Relaxed structures: Ti3Co3RuAl

Shear strain was applied to Ti3Co3RuAl between [100] and [010]. The strain is the decrease of the right angle between them, in hundredths of a radian. Indices refer to the conventional cell of the ordered crystal (C2221). On the tetragonal axes of the simpler crystal in which Co and Ru aren't told apart, [010] is of the type <001> and [100] is of the type <110>. Only the atoms relaxed in the strained cells.

Ti3Co3RuAl (C2221), spin-polarized, relaxed in PBEsol:
{"group": "C222_1", "cell": {"a": 5.888, "b": 11.828, "c": 5.882}, "sites": [["Al", "4a", 0.2422, 0.5, 0.5], ["Co", "4b", 0, 0.1253, 0.75], ["Co", "4b", 0, 0.3727, 0.75], ["Co", "4b", 0, 0.3733, 0.25], ["Ru", "4b", 0, 0.1256, 0.25], ["Ti", "4a", 0.2441, 0.5, 0], ["Ti", "8c", 0.2465, 0.2544, 0.4953]]}

Ti3Co3RuAl (C2221), +2.25% shear strain between [100] and [010], spin-polarized, relaxed in PBEsol:
{"group": "P2_1", "cell": {"a": 5.888, "b": 5.882, "c": 6.547, "beta": 115.43}, "sites": [["Al", "2a", 0.2423, 0.0007, 0.0003], ["Co", "2a", 0.1259, 0.7503, 0.2534], ["Co", "2a", 0.1266, 0.2498, 0.2546], ["Co", "2a", 0.3749, 0.2501, 0.7495], ["Ru", "2a", 0.3743, 0.7499, 0.7488], ["Ti", "2a", 0.001, 0.0044, 0.5087], ["Ti", "2a", 0.2444, 0.4998, 0.0007], ["Ti", "2a", 0.4919, 0.995, 0.491]]}

Ti3Co3RuAl (C2221), +2.25% shear strain between [100] and [010], spin-polarized, relaxed in r2SCAN:
{"group": "P2_1", "cell": {"a": 5.951, "b": 5.947, "c": 6.615, "beta": 115.43}, "sites": [["Al", "2a", 0.2436, 0.0006, 0.0002], ["Co", "2a", 0.1259, 0.7504, 0.2526], ["Co", "2a", 0.127, 0.2497, 0.2547], ["Co", "2a", 0.3743, 0.2499, 0.7491], ["Ru", "2a", 0.3737, 0.75, 0.7478], ["Ti", "2a", 0.0014, 0.0041, 0.5098], ["Ti", "2a", 0.2455, 0.4999, 0.0004], ["Ti", "2a", 0.4913, 0.9954, 0.49]]}

Ti3Co3RuAl (C2221), +4.5% shear strain between [100] and [010], spin-polarized, relaxed in PBEsol:
{"group": "P2_1", "cell": {"a": 5.889, "b": 5.882, "c": 6.488, "beta": 114.38}, "sites": [["Al", "2a", 0.2425, 0.0015, 0.0007], ["Co", "2a", 0.1251, 0.7507, 0.2535], ["Co", "2a", 0.1259, 0.2496, 0.2546], ["Co", "2a", 0.375, 0.2502, 0.7495], ["Ru", "2a", 0.3742, 0.7498, 0.749], ["Ti", "2a", 0.001, 0.0041, 0.5085], ["Ti", "2a", 0.2445, 0.4995, 0.0014], ["Ti", "2a", 0.4917, 0.9947, 0.4908]]}

Ti3Co3RuAl (C2221), +4.5% shear strain between [100] and [010], spin-polarized, relaxed in r2SCAN (doubtful):
{"group": "P2_1", "cell": {"a": 5.952, "b": 5.947, "c": 6.555, "beta": 114.39}, "sites": [["Al", "2a", 0.2436, 0.0012, 0.0004], ["Co", "2a", 0.1255, 0.7509, 0.2526], ["Co", "2a", 0.1267, 0.2494, 0.2547], ["Co", "2a", 0.3741, 0.2498, 0.7491], ["Ru", "2a", 0.3736, 0.7499, 0.7479], ["Ti", "2a", 0.0014, 0.0038, 0.5096], ["Ti", "2a", 0.2456, 0.4997, 0.0007], ["Ti", "2a", 0.4912, 0.9952, 0.4899]]}

Ti3Co3RuAl (C2221), +6.75% shear strain between [100] and [010], spin-polarized, relaxed in PBEsol:
{"group": "P2_1", "cell": {"a": 5.891, "b": 5.882, "c": 6.43, "beta": 113.33}, "sites": [["Al", "2a", 0.2426, 0.0022, 0.0011], ["Co", "2a", 0.1244, 0.751, 0.2536], ["Co", "2a", 0.1252, 0.2493, 0.2546], ["Co", "2a", 0.3752, 0.2503, 0.7497], ["Ru", "2a", 0.3742, 0.7497, 0.7493], ["Ti", "2a", 0.001, 0.0038, 0.5083], ["Ti", "2a", 0.2445, 0.4992, 0.0021], ["Ti", "2a", 0.4915, 0.9944, 0.4907]]}

Ti3Co3RuAl (C2221), +6.75% shear strain between [100] and [010], spin-polarized, relaxed in r2SCAN (doubtful):
{"group": "P2_1", "cell": {"a": 5.954, "b": 5.947, "c": 6.496, "beta": 113.34}, "sites": [["Al", "2a", 0.2437, 0.0018, 0.0006], ["Co", "2a", 0.1251, 0.7514, 0.2526], ["Co", "2a", 0.1265, 0.2491, 0.2548], ["Co", "2a", 0.3738, 0.2497, 0.7491], ["Ru", "2a", 0.3735, 0.7499, 0.748], ["Ti", "2a", 0.0014, 0.0036, 0.5095], ["Ti", "2a", 0.2456, 0.4996, 0.0011], ["Ti", "2a", 0.491, 0.9949, 0.4898]]}
